Relaxed structures: Im-3m Ir3Ge7(110) on F-43m BeSe(110)

2 cells of Ir3Ge7(110) on 6 of BeSe(110), with [001] along [1-1-1]; the film is strained by +2.9% and +2.9% in the plane and −1.8% along its normal. The learned potential PET-MAD placed the film on the substrate, for up to three pairs of terminations. DFT then relaxed up to 6 Å on each side of the interface, with the rest of the substrate held and the rest of the film rigid, and the same atoms of each slab alone.

The interface (60 Be, 56 Ge, 24 Ir and 60 Se atoms), relaxed in r2SCAN+rVV10:
200
Lattice="7.291 5.1555 0 -7.291 10.311 0 0 0 43.2" pbc="T T F"
Se 0.002 1.208 6.622
Se -3.643 6.363 6.622
Se 0.002 6.363 6.622
Se 3.648 6.363 6.622
Se -3.643 11.519 6.622
Se 0.002 11.519 6.622
Be 1.825 2.209 7.17
Be -1.821 7.365 7.17
Be 1.825 7.365 7.17
Be 5.47 7.365 7.17
Be -1.821 12.52 7.17
Be 1.825 12.52 7.17
Be 0.003 0.011 8.5
Be -3.643 5.167 8.5
Be 0.003 5.167 8.5
Be 3.648 5.167 8.5
Be -3.643 10.322 8.5
Be 0.003 10.322 8.5
Se -1.821 3.871 8.562
Se 1.824 3.871 8.562
Se 5.47 3.871 8.562
Se -5.467 9.027 8.562
Se -1.821 9.027 8.562
Se 1.824 9.027 8.562
Se 0.001 1.28 10.37
Be 1.824 2.573 10.392
Se -3.645 6.436 10.37
Se 0.001 6.436 10.37
Se 3.646 6.436 10.37
Be -1.821 7.729 10.392
Be 1.824 7.729 10.392
Be 5.47 7.729 10.392
Se -3.645 11.591 10.37
Se 0.001 11.591 10.37
Be -1.821 12.884 10.392
Be 1.824 12.884 10.392
Be 0 0 12.191
Se -1.823 3.867 12.191
Se 1.823 3.867 12.191
Se 5.468 3.867 12.191
Be -3.646 5.155 12.191
Be 0 5.155 12.191
Be 3.646 5.155 12.191
Se -5.468 9.022 12.191
Se -1.823 9.022 12.191
Se 1.823 9.022 12.191
Be -3.646 10.311 12.191
Be 0 10.311 12.191
Se 0 1.289 14.014
Be -1.823 2.578 14.014
Be 1.823 2.578 14.014
Se -3.646 6.444 14.014
Se 0 6.444 14.014
Se 3.646 6.444 14.014
Be -5.468 7.733 14.014
Be -1.823 7.733 14.014
Be 1.823 7.733 14.014
Se -3.646 11.6 14.014
Se 0 11.6 14.014
Be -1.823 12.889 14.014
Be 0 0 15.836
Se -1.823 3.867 15.836
Se 1.823 3.867 15.836
Se 5.468 3.867 15.836
Be -3.646 5.155 15.836
Be 0 5.155 15.836
Be 3.646 5.155 15.836
Se -5.468 9.022 15.836
Se -1.823 9.022 15.836
Se 1.823 9.022 15.836
Be -3.646 10.311 15.836
Be 0 10.311 15.836
Se 0 1.289 17.659
Be -1.823 2.578 17.659
Be 1.823 2.578 17.659
Se -3.646 6.444 17.659
Se 0 6.444 17.659
Se 3.646 6.444 17.659
Be -5.468 7.733 17.659
Be -1.823 7.733 17.659
Be 1.823 7.733 17.659
Se -3.646 11.6 17.659
Se 0 11.6 17.659
Be -1.823 12.889 17.659
Se 1.835 3.876 19.445
Be 3.671 5.15 19.442
Be -0.006 0.032 19.502
Se -1.821 3.874 19.47
Se 5.477 3.876 19.476
Be -0.008 5.147 19.488
Se -1.823 9.01 19.486
Se 1.804 9.018 19.464
Se -5.468 9.063 19.465
Be -3.624 10.326 19.513
Be -0.019 10.32 19.492
Be 3.634 10.303 19.48
Be 1.876 2.545 21.219
Se 3.697 6.507 21.237
Be 1.766 7.614 21.192
Be 1.812 12.883 21.204
Be -1.77 2.63 21.316
Se -3.689 6.451 21.288
Be -1.836 7.684 21.291
Se -0.016 11.655 21.299
Be -1.806 12.958 21.345
Se 0.033 1.329 21.351
Se -0.029 6.38 21.356
Se -3.607 11.608 21.367
Be 3.866 4.944 22.667
Se 1.986 3.969 22.907
Se 1.687 8.945 22.901
Se -1.944 4.006 23.073
Se -5.395 8.917 23.149
Se -1.882 8.989 23.063
Be -7.146 10.241 23.103
Be 3.38 10.33 23.101
Be -0.101 10.379 23.118
Be 0.025 4.997 23.206
Be -3.73 10.302 23.202
Se -1.725 14.162 23.225
Ge 1.662 2.77 25.049
Ge 2.003 10.835 24.973
Ir -5.57 10.629 25.114
Ge -0.591 1.187 25.163
Ir 1.749 8.087 25.243
Ir -0.668 3.613 25.267
Ge -0.564 8.921 25.256
Ir -0.419 11.366 25.287
Ge 0.523 5.883 25.775
Ge -3.02 11.004 25.808
Ge 4.158 8.454 25.931
Ge 0.629 13.556 25.986
Ge 3.078 3.755 26.949
Ge 5.306 5.313 26.998
Ir 2.906 6.365 27.011
Ir -1.814 5.391 27.105
Ge -4.184 6.381 27.089
Ge -1.997 7.942 27.054
Ir -4.337 8.989 27.098
Ir -1.802 13.052 27.069
Ge -5.785 11.025 27.547
Ge -0.319 3.31 27.624
Ge 1.48 8.493 27.609
Ge -0.327 11.019 27.65
Ir -0.59 1.157 29.011
Ir 1.75 2.82 29.007
Ge -3.098 4.555 29.043
Ge 1.786 5.401 29.013
Ge -0.6 6.325 29.035
Ge 4.254 7.122 28.99
Ge -5.522 7.996 29.042
Ir -0.584 8.906 29.047
Ge -3.027 9.769 29.05
Ge -3.105 12.307 29.031
Ge -0.628 14.057 29.029
Ir 1.749 10.556 29.076
Ge -0.332 3.281 30.517
Ge 1.491 8.438 30.512
Ge -5.799 11.015 30.512
Ge -0.332 11.014 30.517
Ge 3.021 3.72 31.026
Ge 5.43 5.419 31.026
Ge -4.27 6.298 31.026
Ge -1.861 7.997 31.026
Ir -1.838 5.415 31.065
Ir 3.003 6.303 31.07
Ir -4.288 8.881 31.07
Ir -1.838 13.148 31.065
Ge 0.583 5.86 32.204
Ge 4.228 8.434 32.206
Ge -3.063 11.012 32.206
Ge 0.583 13.593 32.204
Ir 1.797 8.009 32.944
Ir -5.494 10.586 32.944
Ge -0.596 1.159 33.014
Ge 1.753 2.822 33.012
Ir -0.64 3.714 32.953
Ge -0.596 8.893 33.014
Ge 1.753 10.556 33.012
Ir -0.64 11.448 32.953
Ge -2.134 5.826 33.597
Ge 3.296 5.882 33.596
Ge -3.995 8.46 33.596
Ge -2.134 13.559 33.597
Ir 3.038 3.725 34.896
Ir 5.415 5.407 34.899
Ir -4.253 6.303 34.896
Ir -1.876 7.985 34.899
Ge -1.807 2.773 35.129
Ge 0.644 4.511 35.125
Ge 0.53 7.226 35.125
Ge 2.96 8.937 35.121
Ge -6.761 9.803 35.125
Ge -1.806 10.506 35.129
Ge -4.331 11.514 35.121
Ge 0.644 12.245 35.125
Ge 3.405 5.724 36.56
Ge -2.26 5.992 36.565
Ge -3.886 8.302 36.56
Ge -2.26 13.726 36.565

The strained slab of Im-3m Ir3Ge7(110) alone (56 Ge and 24 Ir atoms), relaxed in r2SCAN+rVV10:
80
Lattice="7.291 5.1555 0 -7.291 10.311 0 0 0 25.6" pbc="T T F"
Ge -0.508 1.261 7.03
Ge 1.686 2.812 7.028
Ge -0.508 8.994 7.029
Ge 1.685 10.545 7.028
Ir -0.561 3.661 7.31
Ir 1.737 8.144 7.311
Ir -5.554 10.722 7.311
Ir -0.561 11.394 7.31
Ge 0.588 5.902 7.813
Ge 4.234 8.479 7.811
Ge -3.057 11.057 7.811
Ge 0.588 13.636 7.813
Ge 3.129 3.833 8.935
Ge 5.339 5.395 8.936
Ge -4.162 6.411 8.935
Ge -1.952 7.973 8.936
Ir -1.792 5.402 9.058
Ir 2.969 6.404 9.059
Ir -4.322 8.982 9.059
Ir -1.792 13.135 9.058
Ge -0.336 3.345 9.635
Ge 1.513 8.461 9.635
Ge -5.778 11.039 9.635
Ge -0.336 11.078 9.635
Ir -0.581 1.209 11.017
Ir 1.757 2.863 11.016
Ge -3.093 4.619 11.008
Ge 1.798 5.437 11.008
Ge -0.619 6.367 11.006
Ge 4.271 7.186 11.008
Ge -5.493 8.015 11.008
Ir -0.581 8.943 11.017
Ge -3.02 9.764 11.008
Ir 1.757 10.597 11.016
Ge -3.093 12.353 11.008
Ge -0.619 14.101 11.006
Ge -0.324 3.324 12.501
Ge 1.5 8.481 12.495
Ge -5.791 11.059 12.495
Ge -0.324 11.057 12.501
Ge 3.029 3.763 13.01
Ir -1.83 5.458 13.049
Ge 5.439 5.462 13.01
Ge -4.262 6.341 13.01
Ge -1.852 8.04 13.01
Ir -1.83 13.191 13.049
Ir 3.011 6.346 13.054
Ir -4.28 8.924 13.054
Ge 0.592 5.903 14.187
Ge 4.236 8.477 14.189
Ge -3.055 11.055 14.189
Ge 0.592 13.636 14.187
Ir -0.631 3.758 14.937
Ir 1.805 8.052 14.927
Ir -5.486 10.63 14.927
Ir -0.631 11.491 14.937
Ge -0.588 1.203 14.997
Ge 1.761 2.865 14.995
Ge -0.588 8.936 14.997
Ge 1.762 10.599 14.995
Ge -2.126 5.869 15.58
Ge 3.304 5.925 15.579
Ge -3.987 8.503 15.579
Ge -2.126 13.602 15.58
Ir 3.046 3.768 16.88
Ir 5.424 5.451 16.882
Ir -4.244 6.346 16.88
Ir -1.867 8.028 16.882
Ge -1.798 2.816 17.112
Ge 0.652 4.555 17.108
Ge 0.538 7.269 17.109
Ge 2.969 8.98 17.105
Ge -6.753 9.847 17.109
Ge -1.798 10.55 17.112
Ge -4.322 11.558 17.105
Ge 0.652 12.288 17.108
Ge 3.413 5.767 18.544
Ge -2.251 6.036 18.548
Ge -3.878 8.345 18.544
Ge -2.251 13.769 18.548

The interface (60 Be, 56 Ge, 24 Ir and 60 Se atoms), relaxed in r2SCAN+rVV10:
200
Lattice="7.291 5.1555 0 -7.291 10.311 0 0 0 43.2" pbc="T T F"
Se 0.002 1.208 6.842
Se -3.643 6.363 6.842
Se 0.002 6.363 6.842
Se 3.648 6.363 6.842
Se -3.643 11.519 6.842
Se 0.002 11.519 6.842
Be 1.825 2.209 7.39
Be -1.821 7.365 7.39
Be 1.825 7.365 7.39
Be 5.47 7.365 7.39
Be -1.821 12.52 7.39
Be 1.825 12.52 7.39
Be 0.003 0.011 8.72
Be -3.643 5.167 8.72
Be 0.003 5.167 8.72
Be 3.648 5.167 8.72
Be -3.643 10.322 8.72
Be 0.003 10.322 8.72
Se -1.821 3.871 8.782
Se 1.824 3.871 8.782
Se 5.47 3.871 8.782
Se -5.467 9.027 8.782
Se -1.821 9.027 8.782
Se 1.824 9.027 8.782
Se 0.001 1.28 10.589
Be 1.824 2.573 10.611
Se -3.645 6.436 10.589
Se 0.001 6.436 10.589
Se 3.646 6.436 10.589
Be -1.821 7.729 10.611
Be 1.824 7.729 10.611
Be 5.47 7.729 10.611
Se -3.645 11.591 10.589
Se 0.001 11.591 10.589
Be -1.821 12.884 10.611
Be 1.824 12.884 10.611
Be 0 0 12.41
Se -1.823 3.867 12.41
Se 1.823 3.867 12.41
Se 5.468 3.867 12.41
Be -3.646 5.155 12.41
Be 0 5.155 12.41
Be 3.646 5.155 12.41
Se -5.468 9.022 12.41
Se -1.823 9.022 12.41
Se 1.823 9.022 12.41
Be -3.646 10.311 12.41
Be 0 10.311 12.41
Se 0 1.289 14.233
Be -1.823 2.578 14.233
Be 1.823 2.578 14.233
Se -3.646 6.444 14.233
Se 0 6.444 14.233
Se 3.646 6.444 14.233
Be -5.468 7.733 14.233
Be -1.823 7.733 14.233
Be 1.823 7.733 14.233
Se -3.646 11.6 14.233
Se 0 11.6 14.233
Be -1.823 12.889 14.233
Be 0 0 16.056
Se -1.823 3.867 16.056
Se 1.823 3.867 16.056
Se 5.468 3.867 16.056
Be -3.646 5.155 16.056
Be 0 5.155 16.056
Be 3.646 5.155 16.056
Se -5.468 9.022 16.056
Se -1.823 9.022 16.056
Se 1.823 9.022 16.056
Be -3.646 10.311 16.056
Be 0 10.311 16.056
Se 0 1.289 17.879
Be -1.823 2.578 17.879
Be 1.823 2.578 17.879
Se -3.646 6.444 17.879
Se 0 6.444 17.879
Se 3.646 6.444 17.879
Be -5.468 7.733 17.879
Be -1.823 7.733 17.879
Be 1.823 7.733 17.879
Se -3.646 11.6 17.879
Se 0 11.6 17.879
Be -1.823 12.889 17.879
Se 1.802 3.884 19.619
Se -1.828 3.854 19.692
Be 3.651 5.132 19.688
Be -3.636 5.169 19.723
Be -0.038 5.169 19.689
Se -5.453 9.002 19.719
Se -1.842 9.041 19.717
Se 1.824 9.042 19.679
Be -3.648 10.322 19.702
Be -0.015 10.318 19.694
Se -1.821 14.162 19.712
Be 0.011 15.434 19.701
Be 1.786 2.532 21.355
Be 5.47 7.63 21.438
Be 1.831 7.696 21.431
Se 0.016 1.233 21.537
Se 3.64 6.411 21.513
Se -0.072 6.529 21.471
Se -3.665 11.623 21.526
Se -0.01 11.609 21.522
Be 1.856 12.834 21.535
Se -3.615 6.417 21.596
Be -1.849 7.817 21.586
Be -1.85 12.894 21.559
Se 1.662 4.081 22.905
Se -1.818 3.684 23.247
Be -0.241 5.205 23.22
Be 0.024 10.146 23.176
Se 1.828 8.824 23.295
Be -3.628 10.323 23.337
Se 5.447 3.949 23.388
Be 3.531 5.146 23.396
Se -5.449 8.972 23.378
Be -7.215 10.25 23.393
Be 3.651 10.206 23.446
Se -1.851 9.055 23.552
Ge 1.58 11.274 24.704
Ge 1.507 3.018 25.024
Ge -4.005 11.522 25.262
Ge -0.891 5.73 25.433
Ge 0.227 0.741 25.61
Ir -3.523 6.365 25.603
Ir -0.544 10.558 25.552
Ir -0.858 3.067 25.69
Ir 3.773 3.691 25.774
Ge 2.591 6.002 25.85
Ge -1.305 12.896 25.77
Ge 4.226 9.149 25.925
Ge -4.862 8.506 26.081
Ge 0.683 8.472 26.123
Ge -2.126 9.849 27.396
Ir 0.314 14.106 27.45
Ge 5.161 4.663 27.534
Ge -2.06 7.277 27.468
Ir -4.608 10.582 27.539
Ge 0.329 3.888 27.632
Ir 0.422 6.426 27.564
Ge 5.239 7.164 27.56
Ir 2.746 8.06 27.568
Ge 0.372 11.543 27.61
Ge 2.652 2.837 27.726
Ge 2.682 10.64 27.678
Ge 0.592 0.764 28.936
Ge 2.482 5.923 28.969
Ge -4.833 8.535 29.025
Ge 0.619 8.508 29.027
Ge -0.904 5.525 29.54
Ge -3.294 11.491 29.531
Ge -0.919 13.249 29.527
Ir -0.885 2.909 29.631
Ir 3.971 3.806 29.624
Ir -3.3 6.399 29.596
Ge 4.019 8.947 29.57
Ir -0.897 10.637 29.584
Ge 5.184 5.94 30.549
Ge -2.107 8.518 30.549
Ge 1.538 3.362 30.55
Ge 1.537 11.095 30.55
Ir 0.322 1.236 31.491
Ir 2.763 5.477 31.495
Ir -4.528 8.055 31.495
Ir 0.322 8.97 31.491
Ge 0.355 6.354 31.56
Ge 2.722 8.094 31.561
Ge -4.569 10.672 31.561
Ge 0.355 14.087 31.56
Ge -1.172 3.36 32.093
Ge 4.245 3.357 32.094
Ge -3.046 5.935 32.094
Ge -1.172 11.093 32.093
Ge 6.34 5.434 33.475
Ir -0.942 5.474 33.525
Ge 4.033 6.436 33.475
Ge -0.951 8.011 33.475
Ge -3.258 9.013 33.475
Ir 4.019 8.973 33.532
Ir -3.272 11.551 33.532
Ir -0.942 13.207 33.525
Ge 1.517 2.083 33.612
Ge 1.556 4.635 33.615
Ge 1.517 9.816 33.612
Ge 1.556 12.368 33.615
Ge -1.138 3.334 35.039
Ge 4.215 3.376 35.034
Ge -3.076 5.954 35.034
Ge -1.138 11.067 35.039
Ir 0.095 1.148 35.449
Ir 2.987 5.563 35.45
Ir -4.304 8.141 35.45
Ir 0.095 8.882 35.449
Ge 0.508 6.305 35.601
Ge 2.551 8.124 35.587
Ge -4.74 10.702 35.587
Ge 0.508 14.038 35.601
Ge 5.186 5.933 36.386
Ge -2.105 8.51 36.386

The strained slab of Im-3m Ir3Ge7(110) alone (56 Ge and 24 Ir atoms), relaxed in r2SCAN+rVV10:
80
Lattice="7.291 5.1555 0 -7.291 10.311 0 0 0 25.6" pbc="T T F"
Ge 1.419 3.243 6.993
Ge -4.657 10.449 7.05
Ge 1.451 11.108 6.968
Ge -1.105 5.539 7.661
Ge -2.752 11.831 7.808
Ir -0.756 2.937 7.92
Ir 3.541 3.811 7.882
Ir -3.637 6.236 7.894
Ge 4.143 8.927 7.9
Ir -0.65 10.47 7.882
Ge 0.478 0.728 8.201
Ge -4.921 8.361 8.266
Ge 0.538 8.448 8.449
Ge 2.469 5.918 8.458
Ge 5.231 4.497 9.609
Ge -2.175 7.14 9.727
Ge -2.16 9.749 9.734
Ir 0.346 6.389 9.845
Ge 5.181 7.104 9.779
Ir 2.689 8.012 9.84
Ir -4.551 10.636 9.804
Ge 0.255 11.646 9.794
Ir 0.419 14.168 9.829
Ge 2.633 2.846 9.902
Ge 0.304 3.856 9.876
Ge 2.585 10.58 9.906
Ge 0.619 0.772 11.236
Ge -4.813 8.541 11.243
Ge 2.458 5.911 11.268
Ge 0.588 8.494 11.271
Ir 3.963 3.796 11.84
Ge -0.95 5.494 11.805
Ge 3.986 8.924 11.792
Ir -0.912 10.629 11.836
Ge -3.291 11.513 11.79
Ge -0.928 13.253 11.77
Ir -0.918 2.901 11.865
Ir -3.347 6.358 11.855
Ge 1.52 3.347 12.79
Ge 5.166 5.926 12.788
Ge -2.125 8.504 12.788
Ge 1.52 11.081 12.79
Ir 0.304 1.222 13.731
Ir 2.745 5.463 13.734
Ir -4.546 8.041 13.734
Ir 0.304 8.955 13.731
Ge 0.337 6.339 13.799
Ge 2.704 8.08 13.801
Ge -4.587 10.657 13.801
Ge 0.337 14.073 13.799
Ge -1.19 3.346 14.332
Ge 4.227 3.343 14.334
Ge -3.064 5.921 14.334
Ge -1.19 11.079 14.332
Ge 6.322 5.42 15.715
Ge 4.016 6.421 15.715
Ge -0.969 7.997 15.715
Ge -3.276 8.999 15.715
Ir -0.96 5.459 15.764
Ir 4.001 8.959 15.772
Ir -3.29 11.537 15.772
Ir -0.96 13.193 15.764
Ge 1.499 2.068 15.851
Ge 1.538 4.621 15.854
Ge 1.499 9.801 15.851
Ge 1.538 12.354 15.854
Ge -1.156 3.32 17.278
Ge 4.197 3.362 17.273
Ge -3.094 5.94 17.273
Ge -1.156 11.053 17.278
Ir 0.077 1.134 17.688
Ir 2.969 5.549 17.689
Ir -4.322 8.127 17.689
Ir 0.077 8.867 17.688
Ge 0.49 6.29 17.84
Ge 2.533 8.11 17.827
Ge -4.758 10.688 17.827
Ge 0.49 14.024 17.84
Ge 5.169 5.918 18.626
Ge -2.122 8.496 18.626

The interface (60 Be, 56 Ge, 24 Ir and 60 Se atoms), relaxed in r2SCAN+rVV10:
200
Lattice="7.291 5.1555 0 -7.291 10.311 0 0 0 43.2" pbc="T T F"
Se 0.002 1.208 6.579
Se -3.643 6.363 6.579
Se 0.002 6.363 6.579
Se 3.648 6.363 6.579
Se -3.643 11.519 6.579
Se 0.002 11.519 6.579
Be 1.825 2.209 7.127
Be -1.821 7.365 7.127
Be 1.825 7.365 7.127
Be 5.47 7.365 7.127
Be -1.821 12.52 7.127
Be 1.825 12.52 7.127
Be 0.003 0.011 8.457
Se -1.821 3.871 8.519
Se 1.824 3.871 8.519
Se 5.47 3.871 8.519
Be -3.643 5.167 8.457
Be 0.003 5.167 8.457
Be 3.648 5.167 8.457
Se -5.467 9.027 8.519
Se -1.821 9.027 8.519
Se 1.824 9.027 8.519
Be -3.643 10.322 8.457
Be 0.003 10.322 8.457
Se 0.001 1.28 10.327
Be 1.824 2.573 10.348
Se -3.645 6.436 10.327
Se 0.001 6.436 10.327
Se 3.646 6.436 10.327
Be -1.821 7.729 10.348
Be 1.824 7.729 10.348
Be 5.47 7.729 10.348
Se -3.645 11.591 10.327
Se 0.001 11.591 10.327
Be -1.821 12.884 10.348
Be 1.824 12.884 10.348
Be 0 0 12.148
Se -1.823 3.867 12.148
Se 1.823 3.867 12.148
Se 5.468 3.867 12.148
Be -3.646 5.155 12.148
Be 0 5.155 12.148
Be 3.646 5.155 12.148
Se -5.468 9.022 12.148
Se -1.823 9.022 12.148
Se 1.823 9.022 12.148
Be -3.646 10.311 12.148
Be 0 10.311 12.148
Se 0 1.289 13.971
Be -1.823 2.578 13.971
Be 1.823 2.578 13.971
Se -3.646 6.444 13.971
Se 0 6.444 13.971
Se 3.646 6.444 13.971
Be -5.468 7.733 13.971
Be -1.823 7.733 13.971
Be 1.823 7.733 13.971
Se -3.646 11.6 13.971
Se 0 11.6 13.971
Be -1.823 12.889 13.971
Be 0 0 15.793
Se -1.823 3.867 15.793
Se 1.823 3.867 15.793
Se 5.468 3.867 15.793
Be -3.646 5.155 15.793
Be 0 5.155 15.793
Be 3.646 5.155 15.793
Se -5.468 9.022 15.793
Se -1.823 9.022 15.793
Se 1.823 9.022 15.793
Be -3.646 10.311 15.793
Be 0 10.311 15.793
Se 0 1.289 17.616
Be -1.823 2.578 17.616
Be 1.823 2.578 17.616
Se -3.646 6.444 17.616
Se 0 6.444 17.616
Se 3.646 6.444 17.616
Be -5.468 7.733 17.616
Be -1.823 7.733 17.616
Be 1.823 7.733 17.616
Se -3.646 11.6 17.616
Se 0 11.6 17.616
Be -1.823 12.889 17.616
Se -1.825 3.862 19.428
Se 5.466 3.865 19.431
Be 0.016 5.134 19.411
Be 3.64 5.141 19.427
Se -5.468 9.038 19.431
Se -1.815 9.034 19.419
Se 1.829 9.013 19.44
Be 0.018 10.325 19.424
Be 3.64 10.311 19.412
Be -0.002 0.008 19.457
Se 1.82 3.844 19.456
Be -3.661 10.328 19.451
Se 0.032 6.448 21.248
Se -3.668 6.504 21.222
Be -1.808 7.68 21.182
Be 5.495 7.674 21.223
Se 0.028 11.675 21.221
Se -0.007 1.257 21.312
Be 1.8 2.578 21.346
Se 3.649 6.422 21.282
Be 1.854 7.745 21.296
Be -5.479 7.87 21.334
Se -3.663 11.613 21.279
Be -1.851 12.903 21.282
Be 3.627 10.034 22.601
Be 0.093 10.085 22.636
Be 3.645 4.789 22.748
Be 0.08 4.859 22.71
Se -1.789 9.054 22.916
Se -1.812 3.852 23.013
Be -3.69 10.249 23.018
Be -0.099 15.344 23.122
Se -5.484 9.023 23.208
Se 1.852 8.982 23.16
Se -1.86 14.007 23.158
Se 1.819 3.772 23.252
Ge 6.343 6.231 25.084
Ge -1.033 8.161 25.306
Ge -2.68 10.565 25.271
Ge 4.539 8.424 25.576
Ge -0.269 5.122 26.527
Ge 1.937 6.631 26.492
Ge -5.422 9.245 26.549
Ge -0.326 12.811 26.471
Ge 1.62 1.615 26.8
Ge 4.655 3.689 26.837
Ir 4.412 6.138 26.785
Ge -2.756 6.214 26.839
Ge 1.581 9.28 26.837
Ir -0.686 10.324 26.797
Ir -0.616 2.668 26.912
Ir -2.986 8.684 26.894
Ge 6.483 5.617 28.191
Ge -2.729 10.827 28.179
Ge -0.888 8.233 28.252
Ge 4.615 8.21 28.273
Ir 3.099 2.654 28.671
Ge 3.068 5.238 28.704
Ir 3.059 10.362 28.708
Ge 0.636 11.268 28.703
Ge 0.716 3.572 28.786
Ir 0.663 6.106 28.78
Ge -4.29 7.765 28.779
Ir 0.633 13.816 28.791
Ge -1.77 5.643 29.665
Ge 1.866 8.221 29.668
Ge -5.418 10.801 29.668
Ge -1.772 13.38 29.67
Ir -3.025 11.285 30.648
Ge -0.589 2.613 30.747
Ir 6.742 5.205 30.671
Ge 4.331 6.088 30.735
Ir -0.549 7.777 30.676
Ge -2.963 8.688 30.744
Ir 4.265 8.695 30.664
Ge -0.595 10.36 30.729
Ge 2.784 3.063 31.223
Ge 0.963 5.648 31.221
Ge 2.784 10.796 31.223
Ge 0.963 13.382 31.221
Ge 0.671 0.944 32.746
Ir 0.707 3.534 32.692
Ge 5.483 4.349 32.745
Ge -1.741 4.359 32.746
Ir 3.034 5.179 32.693
Ge -1.808 6.927 32.745
Ir -4.256 7.757 32.693
Ge 0.671 8.678 32.746
Ir 0.707 11.267 32.692
Ge -1.741 12.092 32.746
Ge 3.073 7.765 32.751
Ge -4.218 10.342 32.751
Ge 2.785 3.053 34.115
Ge 0.954 5.651 34.116
Ge 2.785 10.786 34.115
Ge 0.954 13.384 34.116
Ir 6.764 5.165 34.685
Ir -0.527 7.742 34.685
Ir 4.267 8.707 34.69
Ir -3.024 11.285 34.69
Ge -0.667 2.558 34.831
Ge 4.409 6.15 34.833
Ge -2.882 8.728 34.833
Ge -0.667 10.291 34.831
Ge -1.779 5.637 35.946
Ge -1.779 13.37 35.946
Ge 1.868 8.223 35.95
Ge -5.423 10.801 35.95
Ir 3.018 2.725 36.429
Ir 0.715 5.988 36.426
Ir 3.018 10.459 36.429
Ir 0.715 13.721 36.426
Ge 0.763 3.576 36.683
Ge 2.977 5.142 36.688
Ge -4.314 7.72 36.688
Ge 0.763 11.31 36.683

The strained slab of Im-3m Ir3Ge7(110) alone (56 Ge and 24 Ir atoms), relaxed in r2SCAN+rVV10:
80
Lattice="7.291 5.1555 0 -7.291 10.311 0 0 0 25.6" pbc="T T F"
Ge 6.267 5.915 7.21
Ge -1.025 8.494 7.209
Ge 4.627 8.233 7.409
Ge -2.663 10.811 7.408
Ge -0.282 5.128 8.518
Ge 1.901 6.671 8.518
Ge -5.39 9.249 8.519
Ge -0.282 12.861 8.518
Ge 1.621 1.579 8.84
Ge 4.613 3.694 8.841
Ge -2.678 6.272 8.841
Ge 1.621 9.312 8.841
Ir -0.614 2.651 8.862
Ir 4.347 6.158 8.862
Ir -2.945 8.736 8.862
Ir -0.614 10.384 8.862
Ge 6.45 5.655 10.212
Ge -0.841 8.233 10.212
Ge 4.597 8.277 10.19
Ge -2.695 10.854 10.19
Ir 3.095 2.668 10.691
Ir 3.095 10.401 10.691
Ge 0.695 3.576 10.753
Ge 3.038 5.233 10.754
Ir 0.656 6.117 10.783
Ge -4.253 7.811 10.754
Ge 0.695 11.31 10.753
Ir 0.656 13.85 10.783
Ge -1.758 5.669 11.668
Ge 1.883 8.244 11.667
Ge -5.408 10.822 11.667
Ge -1.759 13.402 11.668
Ir 4.284 8.718 12.643
Ir -3.007 11.296 12.642
Ge -0.58 2.641 12.736
Ir 6.754 5.226 12.669
Ge 4.345 6.124 12.737
Ir -0.537 7.804 12.669
Ge -2.946 8.701 12.737
Ge -0.58 10.374 12.736
Ge 2.797 3.086 13.22
Ge 0.976 5.671 13.219
Ge 2.797 10.819 13.22
Ge 0.976 13.405 13.219
Ge 0.684 0.968 14.743
Ir 0.72 3.557 14.69
Ge -1.728 4.382 14.744
Ge 5.496 4.373 14.743
Ir 3.047 5.202 14.691
Ge -1.795 6.95 14.743
Ir -4.243 7.78 14.691
Ge 3.086 7.788 14.748
Ge 0.684 8.701 14.743
Ge -4.205 10.366 14.748
Ir 0.72 11.29 14.69
Ge -1.728 12.115 14.744
Ge 2.798 3.076 16.113
Ge 0.967 5.674 16.114
Ge 2.798 10.809 16.113
Ge 0.967 13.408 16.114
Ir 6.777 5.188 16.683
Ir -0.514 7.765 16.683
Ir 4.28 8.73 16.688
Ir -3.011 11.308 16.688
Ge -0.654 2.581 16.828
Ge 4.422 6.173 16.831
Ge -2.869 8.751 16.831
Ge -0.654 10.314 16.828
Ge -1.766 5.66 17.944
Ge 1.881 8.246 17.948
Ge -5.41 10.824 17.948
Ge -1.766 13.393 17.944
Ir 3.031 2.749 18.427
Ir 0.728 6.011 18.424
Ir 3.031 10.482 18.427
Ir 0.728 13.744 18.424
Ge 0.776 3.599 18.681
Ge 2.99 5.165 18.686
Ge -4.301 7.743 18.686
Ge 0.776 11.333 18.681
